Relaxed structures: Mg2CuInS4

In Mg2CuInS4, one Cu atom in 4 was replaced by Mn, Ag or Cd. All runs used one cell of 32 atoms, in which the atoms and the lattice relaxed.

Mg2CuInS4 (I-42m), relaxed in LDA (CP2K):
{"group": "I-42m", "cell": {"a": 5.558, "c": 11.055}, "sites": [["Cu", "2a", 0, 0, 0], ["In", "2b", 0, 0, 0.5], ["Mg", "4d", 0, 0.5, 0.25], ["S", "8i", 0.2351, 0.2351, 0.8801]]}

Mn substituting for Cu in Mg2CuInS4 (I-42m), 1 in 4, spin-polarized, relaxed in r2SCAN (our DFT code):
{"group": "I-4m2", "cell": {"a": 7.992, "c": 22.412}, "sites": [["Cu", "2b", 0, 0, 0.5], ["Cu", "2c", 0, 0.5, 0.25], ["Cu", "2d", 0, 0.5, 0.75], ["In", "4e", 0, 0, 0.2495], ["In", "4f", 0, 0.5, 0.0017], ["Mg", "16j", 0.2457, 0.2491, 0.3731], ["Mn", "2a", 0, 0, 0], ["S", "8i", 0, 0.2344, 0.4378], ["S", "8i", 0, 0.2402, 0.9356], ["S", "8i", 0, 0.2619, 0.6898], ["S", "8i", 0, 0.2626, 0.1893]]}

Mn substituting for Cu in Mg2CuInS4 (I-42m), 1 in 4, spin-polarized, relaxed in PBEsol (our DFT code):
{"group": "I-4m2", "cell": {"a": 7.937, "c": 22.272}, "sites": [["Cu", "2b", 0, 0, 0.5], ["Cu", "2c", 0, 0.5, 0.25], ["Cu", "2d", 0, 0.5, 0.75], ["In", "4e", 0, 0, 0.25], ["In", "4f", 0, 0.5, 0.0008], ["Mg", "16j", 0.2465, 0.2499, 0.3737], ["Mn", "2a", 0, 0, 0], ["S", "8i", 0, 0.234, 0.4389], ["S", "8i", 0, 0.2368, 0.9371], ["S", "8i", 0, 0.2644, 0.1899], ["S", "8i", 0, 0.2646, 0.6898]]}

Mn substituting for Cu in Mg2CuInS4 (I-42m), 1 in 4, spin-polarized, relaxed in LDA (CP2K):
{"group": "I-4m2", "cell": {"a": 7.9, "c": 22.219}, "sites": [["Cu", "2b", 0, 0, 0.5], ["Cu", "2c", 0, 0.5, 0.25], ["Cu", "2d", 0, 0.5, 0.75], ["In", "4e", 0, 0, 0.2497], ["In", "4f", 0, 0.5, 0.0009], ["Mg", "16j", 0.2463, 0.2492, 0.3735], ["Mn", "2a", 0, 0, 0], ["S", "8i", 0, 0.2324, 0.4395], ["S", "8i", 0, 0.2353, 0.9373], ["S", "8i", 0, 0.2656, 0.6907], ["S", "8i", 0, 0.2658, 0.1904]]}

Ag substituting for Cu in Mg2CuInS4 (I-42m), 1 in 4, relaxed in r2SCAN (our DFT code):
{"group": "I-4m2", "cell": {"a": 7.993, "c": 22.384}, "sites": [["Ag", "2a", 0, 0, 0], ["Cu", "2b", 0, 0, 0.5], ["Cu", "2c", 0, 0.5, 0.25], ["Cu", "2d", 0, 0.5, 0.75], ["In", "4e", 0, 0, 0.2471], ["In", "4f", 0, 0.5, 0.0002], ["Mg", "16j", 0.2455, 0.2466, 0.3734], ["S", "8i", 0, 0.2388, 0.4392], ["S", "8i", 0, 0.2552, 0.933], ["S", "8i", 0, 0.2575, 0.6911], ["S", "8i", 0, 0.2636, 0.1881]]}

Ag substituting for Cu in Mg2CuInS4 (I-42m), 1 in 4, relaxed in PBEsol (our DFT code):
{"group": "I-4m2", "cell": {"a": 7.95, "c": 22.275}, "sites": [["Ag", "2a", 0, 0, 0], ["Cu", "2b", 0, 0, 0.5], ["Cu", "2c", 0, 0.5, 0.25], ["Cu", "2d", 0, 0.5, 0.75], ["In", "4e", 0, 0, 0.2471], ["In", "4f", 0, 0.5, 0.0003], ["Mg", "16j", 0.2455, 0.2467, 0.3735], ["S", "8i", 0, 0.2363, 0.4398], ["S", "8i", 0, 0.2525, 0.9338], ["S", "8i", 0, 0.2601, 0.6917], ["S", "8i", 0, 0.266, 0.1887]]}

Ag substituting for Cu in Mg2CuInS4 (I-42m), 1 in 4, relaxed in LDA (CP2K):
{"group": "I-4m2", "cell": {"a": 7.919, "c": 22.155}, "sites": [["Ag", "2a", 0, 0, 0], ["Cu", "2b", 0, 0, 0.5], ["Cu", "2c", 0, 0.5, 0.25], ["Cu", "2d", 0, 0.5, 0.75], ["In", "4e", 0, 0, 0.2474], ["In", "4f", 0, 0.5, 0.0006], ["Mg", "16j", 0.2459, 0.247, 0.3734], ["S", "8i", 0, 0.2351, 0.4403], ["S", "8i", 0, 0.2518, 0.9345], ["S", "8i", 0, 0.2614, 0.6922], ["S", "8i", 0, 0.2668, 0.1895]]}

Cd substituting for Cu in Mg2CuInS4 (I-42m), 1 in 4, relaxed in r2SCAN (our DFT code):
{"group": "I-4m2", "cell": {"a": 8.04, "c": 22.436}, "sites": [["Cd", "2a", 0, 0, 0], ["Cu", "2b", 0, 0, 0.5], ["Cu", "2c", 0, 0.5, 0.25], ["Cu", "2d", 0, 0.5, 0.75], ["In", "4e", 0, 0, 0.2469], ["In", "4f", 0, 0.5, 0.0056], ["Mg", "16j", 0.2432, 0.2452, 0.372], ["S", "8i", 0, 0.2289, 0.4374], ["S", "8i", 0, 0.2549, 0.9328], ["S", "8i", 0, 0.2592, 0.692], ["S", "8i", 0, 0.2644, 0.1881]]}

Cd substituting for Cu in Mg2CuInS4 (I-42m), 1 in 4, relaxed in PBEsol (our DFT code):
{"group": "I-4m2", "cell": {"a": 8.0, "c": 22.326}, "sites": [["Cd", "2a", 0, 0, 0], ["Cu", "2b", 0, 0, 0.5], ["Cu", "2c", 0, 0.5, 0.25], ["Cu", "2d", 0, 0.5, 0.75], ["In", "4e", 0, 0, 0.2469], ["In", "4f", 0, 0.5, 0.0059], ["Mg", "16j", 0.243, 0.2453, 0.372], ["S", "8i", 0, 0.2271, 0.4381], ["S", "8i", 0, 0.2545, 0.9334], ["S", "8i", 0, 0.2615, 0.6925], ["S", "8i", 0, 0.2669, 0.1887]]}

Cd substituting for Cu in Mg2CuInS4 (I-42m), 1 in 4, relaxed in LDA (CP2K):
{"group": "I-4m2", "cell": {"a": 7.972, "c": 22.214}, "sites": [["Cd", "2a", 0, 0, 0], ["Cu", "2b", 0, 0, 0.5], ["Cu", "2c", 0, 0.5, 0.25], ["Cu", "2d", 0, 0.5, 0.75], ["In", "4e", 0, 0, 0.2471], ["In", "4f", 0, 0.5, 0.0062], ["Mg", "16j", 0.2431, 0.2455, 0.3718], ["S", "8i", 0, 0.2265, 0.4387], ["S", "8i", 0, 0.2556, 0.9338], ["S", "8i", 0, 0.2627, 0.693], ["S", "8i", 0, 0.2677, 0.1896]]}
